Relaxed surfaces of Ti3AlC2 (P63/mmc)

Miller indices refer to the conventional cell with roughly a = 3.1 Å, c = 18.6 Å. A slab's termination, or an adsorbate's site, needn't be the most stable one. Unless it was free, the lattice is the bulk crystal's, which may come from another functional.

A (0001) slab (2 Al, 4 C and 6 Ti atoms), relaxed in r2SCAN with the first 5 atoms held:
12
Lattice="3.0691 0 0 -1.5346 2.6579 0 0 0 31.0415" pbc="T T F"
Ti 1.535 0.886 12.086
Al 0 0 14.376
Ti 1.535 0.886 16.666
C 0 1.772 17.74
Ti 0 0 19.034
Ti 0 1.772 7.382
C 1.535 0.886 8.401
Ti 0 0 9.732
C 0 1.772 11.012
C 1.535 0.886 20.317
Ti 0 1.772 21.405
Al 0 0 23.639

A (10-10) slab (8 Al, 16 C and 24 Ti atoms), relaxed in r2SCAN:
48
Lattice="3.0691 0 0 0 18.6314 0 0 0 27.9896" pbc="T T F"
Al 0 4.658 7.808
Ti 1.535 2.362 8.399
Ti 1.535 6.954 8.399
C 0 1.239 9.103
C 0 8.077 9.103
Ti 1.535 0.036 10.122
Ti 1.535 9.279 10.122
Al 1.535 4.658 10.165
Ti 0 2.399 10.923
Ti 0 6.917 10.923
C 0 10.616 10.851
C 0 17.331 10.851
Ti 1.535 11.656 11.746
Ti 1.535 16.291 11.746
C 1.535 1.279 11.8
C 1.535 8.037 11.8
Ti 0 0.011 12.683
Al 0 4.658 12.741
Ti 0 9.305 12.683
Al 0 13.974 12.73
C 1.535 10.608 13.538
C 1.535 17.339 13.538
Ti 1.535 2.368 13.575
Ti 1.535 6.948 13.575
Ti 0 11.683 14.415
Ti 0 16.264 14.415
C 0 1.292 14.451
C 0 8.024 14.451
Al 1.535 13.974 15.249
Al 1.535 4.658 15.259
Ti 1.535 9.326 15.306
Ti 1.535 18.621 15.306
Ti 0 2.34 16.244
Ti 0 6.975 16.244
C 0 10.594 16.19
C 0 17.353 16.19
C 1.535 1.3 17.139
C 1.535 8.015 17.139
Ti 1.535 11.714 17.066
Ti 1.535 16.233 17.066
Al 0 13.974 17.825
Ti 0 9.352 17.867
Ti 0 18.595 17.867
C 1.535 10.555 18.886
C 1.535 17.392 18.886
Ti 0 11.677 19.59
Ti 0 16.27 19.59
Al 1.535 13.974 20.181

A (10-11) slab (8 Al, 16 C and 24 Ti atoms), relaxed in r2SCAN with the first 21 atoms held:
48
Lattice="3.0691 0 0 1.5346 18.8201 0 0 0 27.9716" pbc="T T F"
C 3.069 10.002 11.699
Ti 1.535 18.069 11.955
C 1.535 7.316 12.211
Al 3.069 3.86 12.613
C 3.069 16.664 12.649
Ti 1.535 10.941 12.728
Ti 1.535 1.468 13.166
Ti 3.069 8.472 13.27
Ti 1.535 15.475 13.375
Ti 1.535 6.002 13.813
C 3.069 0.28 13.892
Al 3.069 13.083 13.928
C 1.535 9.627 14.33
Ti 3.069 17.694 14.586
C 3.069 6.941 14.842
Al 1.535 3.485 15.244
C 1.535 16.288 15.28
Ti 3.069 10.566 15.359
Ti 3.069 1.093 15.798
Ti 1.535 8.096 15.902
Ti 3.069 15.099 16.006
Al 3.069 4.557 7.78
Ti 1.535 2.184 8.044
C 3.069 0.969 8.579
Ti 1.535 6.763 8.695
Ti 3.069 18.456 9.424
C 3.069 7.772 9.554
C 1.535 17.029 9.97
Al 1.535 4.217 10.103
Ti 3.069 1.864 10.541
Ti 3.069 15.881 10.721
Ti 1.535 8.811 10.755
Ti 3.069 6.351 11.175
C 1.535 0.632 11.26
Al 1.535 13.502 11.501
Ti 3.069 5.652 16.487
Al 1.535 12.717 16.521
C 3.069 18.749 16.555
C 3.069 9.229 16.94
Ti 1.535 17.324 17.107
C 1.535 6.556 17.522
Ti 1.535 10.233 17.968
C 3.069 15.982 17.964
Ti 3.069 7.777 18.435
Ti 1.535 14.772 18.516
Al 3.069 12.429 18.963
C 1.535 8.825 19.66
Ti 3.069 9.892 20.336

A (20-21) slab (16 Al, 32 C and 48 Ti atoms), relaxed in r2SCAN with the first 54 atoms held:
96
Lattice="3.0691 0 0 1.5346 37.3575 0 0 0 28.8977" pbc="T T F"
C 1.535 0.975 11.529
Ti 1.535 27.687 11.658
C 3.069 17.042 11.787
C 1.535 7.687 12.008
Ti 3.069 20.694 12.048
Al 1.535 32.333 11.99
Ti 1.535 11.339 12.269
Ti 1.535 36.979 12.321
Ti 3.069 25.262 12.373
Ti 1.535 15.907 12.594
C 3.069 28.914 12.634
Al 3.069 4.268 12.652
C 1.535 19.559 12.855
Ti 3.069 8.914 12.984
C 3.069 35.626 13.113
Al 3.069 13.56 13.315
C 1.535 26.271 13.334
Ti 1.535 1.921 13.373
Ti 3.069 18.206 13.647
Ti 1.535 29.923 13.594
Ti 1.535 6.489 13.699
Ti 1.535 34.491 13.92
C 1.535 10.141 13.96
Al 3.069 22.852 13.978
C 3.069 0.786 14.18
Ti 3.069 27.498 14.309
C 1.535 16.853 14.438
Al 3.069 32.144 14.641
C 3.069 7.498 14.659
Ti 1.535 20.505 14.699
Ti 3.069 11.15 14.92
Ti 1.535 25.073 15.025
Ti 3.069 36.79 14.972
Ti 3.069 15.718 15.246
Al 1.535 4.079 15.304
C 1.535 28.725 15.285
C 3.069 19.37 15.506
Ti 1.535 8.725 15.635
C 1.535 35.437 15.764
Ti 3.069 1.732 16.024
Al 1.535 13.371 15.966
C 3.069 26.082 15.985
Ti 3.069 29.734 16.245
Ti 1.535 18.017 16.298
Ti 3.069 6.3 16.35
C 3.069 9.952 16.611
Al 1.535 22.663 16.629
Ti 3.069 34.302 16.571
C 1.535 0.597 16.832
Ti 1.535 27.309 16.961
C 3.069 16.664 17.089
C 1.535 7.308 17.31
Ti 3.069 20.316 17.35
Al 1.535 31.955 17.292
Al 3.069 4.632 7.774
Ti 1.535 2.287 8.209
Ti 1.535 6.892 8.54
C 3.069 1.114 8.833
Al 3.069 23.181 9.109
C 3.069 7.961 9.326
Ti 1.535 20.837 9.538
Ti 3.069 37.202 9.769
Ti 1.535 25.439 9.852
Al 1.535 4.456 10.116
C 3.069 19.663 10.158
Ti 1.535 9.082 10.445
C 1.535 35.817 10.411
C 3.069 26.545 10.607
Ti 3.069 2.144 10.726
Ti 3.069 6.654 11.043
Ti 1.535 18.4 11.113
Ti 3.069 34.715 11.23
C 3.069 10.359 11.285
Al 1.535 23.028 11.454
Ti 1.535 36.591 17.507
Ti 1.535 10.992 17.573
Ti 3.069 24.91 17.716
Ti 1.535 15.502 17.897
C 3.069 28.511 17.92
Ti 3.069 8.568 18.17
C 1.535 19.205 18.185
Al 3.069 13.192 18.5
C 3.069 35.32 18.465
C 1.535 25.883 18.684
Ti 3.069 17.821 18.835
Ti 1.535 29.579 18.876
Ti 1.535 34.156 19.106
C 1.535 9.686 19.293
Ti 3.069 27.163 19.511
Al 3.069 31.843 19.732
C 1.535 16.55 19.783
Ti 3.069 10.759 20.076
Ti 3.069 15.376 20.406
C 1.535 28.292 20.661
Al 1.535 13.025 20.84
Ti 3.069 29.402 21.267
